Relaxed surfaces of InSb (P63mc)

Miller indices refer to the conventional cell with roughly a = 4.6 Å, c = 7.6 Å. A slab's termination, or an adsorbate's site, needn't be the most stable one. Unless it was free, the lattice is the bulk crystal's, which may come from another functional.

A (10-10) slab (8 In and 8 Sb atoms), relaxed in r2SCAN:
16
Lattice="4.6231 0 0 0 7.6119 0 0 0 27.6857" pbc="T T F"
Sb 2.312 2.973 6.845
In 2.312 0.393 7.807
In 0 3.616 8.39
Sb 0 6.547 8.521
Sb 0 2.8 11.129
In 0 7.56 11.211
In 2.312 3.743 12.469
Sb 2.312 6.593 12.54
Sb 2.312 2.788 15.145
In 2.312 7.549 15.217
In 0 3.754 16.474
Sb 0 6.606 16.557
Sb 0 2.741 19.164
In 0 7.422 19.296
In 2.312 4.199 19.879
Sb 2.312 6.779 20.841

A (11-20) slab (14 In and 14 Sb atoms), relaxed in r2SCAN:
28
Lattice="7.6119 0 0 0 8.0074 0 0 0 28.2093" pbc="T T F"
Sb 6.682 2.517 6.923
Sb 2.876 5.491 6.923
In 4.068 3.097 7.735
In 0.262 4.91 7.735
In 7.536 1.401 9.392
In 3.73 6.606 9.392
Sb 2.788 1.301 9.491
Sb 6.594 6.707 9.491
In 3.75 2.663 11.802
Sb 6.604 2.665 11.776
Sb 2.798 5.342 11.776
In 7.556 5.345 11.802
Sb 2.794 1.324 14.105
In 7.559 1.349 14.105
In 3.753 6.659 14.105
Sb 6.6 6.684 14.105
In 3.75 2.663 16.407
Sb 6.604 2.665 16.433
Sb 2.798 5.342 16.433
In 7.556 5.345 16.407
Sb 2.788 1.301 18.718
Sb 6.594 6.707 18.718
In 7.536 1.401 18.817
In 3.73 6.606 18.817
In 4.068 3.097 20.475
In 0.262 4.91 20.475
Sb 6.682 2.517 21.287
Sb 2.876 5.491 21.287

A (21-30) slab (14 In and 14 Sb atoms), relaxed in r2SCAN:
28
Lattice="7.6119 0 0 0 12.2316 0 0 0 23.924" pbc="T T F"
Sb 2.87 9.742 6.939
Sb 6.651 6.809 7.478
In 0.269 9.291 7.837
In 4.042 7.541 8.183
Sb 2.911 1.836 8.327
In 3.586 11.423 9.134
Sb 6.504 11.364 9.182
In 0.336 1.548 9.293
In 7.504 6.166 10.107
Sb 2.76 6.042 10.199
In 3.708 3.344 10.576
Sb 6.576 3.527 10.749
Sb 2.75 10.505 11.705
In 7.492 10.49 11.733
Sb 6.556 7.842 12.219
In 3.686 7.858 12.191
Sb 2.77 2.589 13.175
In 7.514 2.772 13.348
Sb 6.566 0.073 13.725
In 3.698 12.182 13.817
In 4.142 4.568 14.631
Sb 2.698 6.983 14.742
In 7.392 6.925 14.79
Sb 6.717 4.28 15.597
In 0.236 10.807 15.741
In 4.075 9.056 16.087
Sb 2.845 11.538 16.446
Sb 6.676 8.605 16.985

A (10-13) slab (28 In and 28 Sb atoms), relaxed in r2SCAN with the first 24 atoms held:
56
Lattice="9.2462 0 0 2.3115 14.22 0 0 0 27.8179" pbc="T T F"
In 2.312 7.24 11.456
In 6.935 7.24 11.456
Sb 4.623 12.146 11.718
Sb 9.246 12.146 11.718
In 2.312 13.786 11.814
In 6.935 13.786 11.814
Sb 2.312 4.472 12.075
Sb 6.935 4.472 12.075
In 4.623 3.858 13.599
In 9.246 3.858 13.599
Sb 2.312 8.764 13.861
Sb 6.935 8.764 13.861
In 4.623 10.405 13.957
In 9.246 10.405 13.957
Sb 4.623 1.091 14.218
Sb 9.246 1.091 14.218
In 2.312 0.476 15.743
In 6.935 0.476 15.743
Sb 4.623 5.382 16.004
Sb 9.246 5.382 16.004
In 2.312 7.023 16.1
In 6.935 7.023 16.1
Sb 4.623 11.929 16.362
Sb 9.246 11.929 16.362
Sb 2.288 4.502 7.185
Sb 6.957 4.548 7.156
Sb 2.293 10.944 7.517
Sb 6.953 10.943 7.518
In 3.194 13.528 7.886
In 6.053 13.528 7.889
In 4.609 5.809 8.068
In 9.259 5.866 8.127
In 4.623 10.628 9.186
In 9.246 10.803 9.173
Sb 4.637 1.356 9.605
Sb 9.231 1.353 9.604
In 2.309 2.996 9.622
In 6.936 3.038 9.561
Sb 4.622 7.88 9.98
Sb 9.247 7.973 9.986
In 2.313 11.398 17.99
In 6.934 11.575 17.963
Sb 6.934 1.984 18.094
Sb 2.309 2.172 18.159
In 4.721 3.724 18.34
In 9.145 3.724 18.336
Sb 6.933 8.739 18.398
Sb 2.311 8.479 18.598
In 4.767 7.351 19.494
In 9.101 7.351 19.491
In 9.256 13.997 19.817
In 4.615 14.107 19.784
Sb 2.345 12.624 20.576
Sb 6.903 12.663 20.595
Sb 5.485 5.005 20.82
Sb 8.385 5.006 20.818
